Relaxed surfaces of ScHfB4 (C2/m)

Miller indices refer to the conventional cell with roughly a = 8.8 Å, b = 3.1 Å, c = 8.8 Å, beta = 103.9°. A slab's termination, or an adsorbate's site, needn't be the most stable one. Unless it was free, the lattice is the bulk crystal's, which may come from another functional.

A (001) slab (16 B, 4 Hf and 4 Sc atoms), relaxed in PBEsol:
24
Lattice="3.1247 0 0 -1.5623 4.3932 0 0 0 30.637" pbc="T T F"
B 1.562 2.585 7.68
Sc 0 0.741 7.776
B 0 3.164 8.204
B 0 4.346 9.61
Hf 1.562 2.418 10.018
B 0 0.506 10.318
B 0 1.619 11.773
Hf 0 4.108 12.122
B 1.562 2.183 12.476
B 1.562 3.304 13.895
Sc 0 1.373 14.255
B 0 3.848 14.604
B 1.562 0.545 16.033
Sc 1.562 3.02 16.382
B 0 1.089 16.742
B 0 2.21 18.161
Hf 1.562 0.285 18.515
B 1.562 2.774 18.864
B 1.562 3.887 20.319
Hf 0 1.975 20.619
B 1.562 0.047 21.027
B 1.562 1.229 22.433
Sc 1.562 3.652 22.861
B 0 1.809 22.957

A (100) slab (24 B, 6 Hf and 6 Sc atoms), relaxed in PBEsol:
36
Lattice="3.1247 0 0 0 8.7934 0 0 0 26.3857" pbc="T T F"
B 1.562 0.175 7.707
B 0 4.499 7.668
Sc 1.562 6.352 7.767
Hf 0 1.974 7.88
B 1.562 3.924 8.203
B 0 8.357 8.216
B 1.562 2.768 9.645
B 0 7.149 9.592
Hf 0 4.692 10.017
Sc 1.562 0.29 10.058
B 0 2.203 10.347
B 1.562 6.603 10.296
B 0 1.106 11.79
B 1.562 5.515 11.762
Hf 1.562 3.027 12.148
Sc 0 7.422 12.108
B 1.562 0.561 12.497
B 0 4.958 12.473
B 0 3.835 13.913
B 1.562 8.233 13.889
Hf 1.562 5.766 14.238
Sc 0 1.371 14.277
B 1.562 3.278 14.624
B 0 7.688 14.596
B 0 6.591 16.038
B 1.562 2.191 16.09
Sc 1.562 8.504 16.328
Hf 0 4.102 16.369
B 1.562 6.025 16.74
B 0 1.645 16.794
B 0 0.436 18.17
B 1.562 4.869 18.182
Hf 0 6.82 18.506
Sc 1.562 2.441 18.618
B 0 4.294 18.718
B 1.562 8.618 18.679

A (31-1) slab (40 B, 10 Hf and 10 Sc atoms), relaxed in PBEsol:
60
Lattice="6.4241 0 0 2.6929 8.5537 0 0 0 24.258" pbc="T T F"
B 5.326 1.153 7.696
B 1.243 3.267 7.66
B 3.551 5.372 7.687
B 5.798 7.512 7.707
Sc 1.357 0.857 7.778
Sc 8.181 7.255 7.792
Hf 3.629 2.995 7.866
Hf 5.899 5.121 7.879
B 3.82 0.486 8.179
B 6.103 2.635 8.168
B 1.981 4.758 8.228
B 4.26 6.885 8.24
B 3.006 1.339 9.61
B 5.311 3.481 9.633
B 7.602 5.625 9.632
B 3.447 7.746 9.627
Sc 5.488 0.991 10.026
Hf 1.336 3.139 10.026
Sc 5.905 7.422 10.048
Hf 3.624 5.282 10.054
B 1.503 0.672 10.316
B 3.787 2.804 10.326
B 6.076 4.958 10.338
B 8.361 7.084 10.344
B 0.751 1.47 11.764
B 3.034 3.608 11.773
B 5.322 5.767 11.786
B 7.602 7.888 11.781
Sc 3.206 1.136 12.115
Hf 5.485 3.277 12.115
Hf 7.777 5.424 12.143
Sc 3.632 7.565 12.143
B 5.659 0.812 12.477
B 1.515 2.934 12.472
B 3.803 5.092 12.485
B 6.086 7.231 12.494
B 4.9 1.617 13.914
B 7.185 3.743 13.92
B 3.05 5.897 13.932
B 5.334 8.029 13.942
Sc 0.932 1.279 14.21
Hf 3.213 3.419 14.204
Hf 5.501 5.562 14.232
Sc 7.773 7.709 14.232
B 3.39 0.955 14.631
B 5.659 3.076 14.626
B 7.95 5.22 14.625
B 3.831 7.362 14.648
B 2.577 1.815 16.018
B 4.857 3.943 16.03
B 7.158 6.065 16.09
B 3.017 8.215 16.079
Hf 7.362 3.58 16.379
Hf 3.208 5.705 16.392
Sc 5.08 1.445 16.466
Sc 5.48 7.844 16.48
B 1.039 1.189 16.551
B 3.286 3.328 16.571
B 5.595 5.434 16.598
B 7.935 7.547 16.562

A (11-3) slab (40 B, 10 Hf and 10 Sc atoms), relaxed in PBEsol:
60
Lattice="4.6628 0 0 -0.4778 11.7801 0 0 0 24.2522" pbc="T T F"
B 1.631 2.736 7.678
B 2.62 5.696 7.71
B 3.676 8.641 7.684
B 0.099 11.577 7.656
Sc 3.859 3.596 7.781
Sc 0.239 6.551 7.774
Hf 2.805 0.653 7.879
Hf 1.283 9.494 7.872
B 0.526 1.465 8.204
B 1.579 4.407 8.215
B 2.601 7.366 8.183
B 3.651 10.312 8.177
B 4.085 1.864 9.621
B 0.472 4.807 9.619
B 1.491 7.754 9.612
B 2.547 10.699 9.632
Hf 1.761 2.691 10.034
Sc 2.812 5.631 10.027
Sc 3.841 8.575 10.029
Hf 0.223 11.529 10.041
B 3.029 0.571 10.334
B 4.091 3.516 10.33
B 0.481 6.463 10.332
B 1.493 9.412 10.319
B 1.991 0.937 11.786
B 3.049 3.89 11.768
B 4.101 6.839 11.767
B 0.461 9.776 11.771
Hf 4.314 1.768 12.14
Hf 0.729 4.719 12.113
Sc 1.771 7.658 12.117
Sc 2.795 10.608 12.135
B 1.994 2.596 12.485
B 3.053 5.55 12.466
B 4.104 8.49 12.481
B 0.465 11.427 12.486
B 4.562 0.024 13.92
B 0.952 2.97 13.922
B 2.014 5.915 13.918
B 3.073 8.854 13.933
Sc 2.231 0.855 14.225
Hf 3.282 3.795 14.218
Hf 4.343 6.738 14.211
Sc 0.724 9.691 14.223
B 4.571 1.679 14.633
B 0.959 4.623 14.631
B 2.019 7.567 14.621
B 3.075 10.513 14.641
B 3.464 2.08 16.037
B -0.145 5.021 16.048
B 0.915 7.954 16.075
B 1.964 10.901 16.069
Hf 2.239 5.834 16.374
Hf 3.283 8.772 16.38
B 2.424 0.79 16.542
Sc 1.184 2.89 16.471
Sc -0.336 11.715 16.478
B 3.412 3.75 16.575
B -0.196 6.689 16.596
B 0.889 9.625 16.568
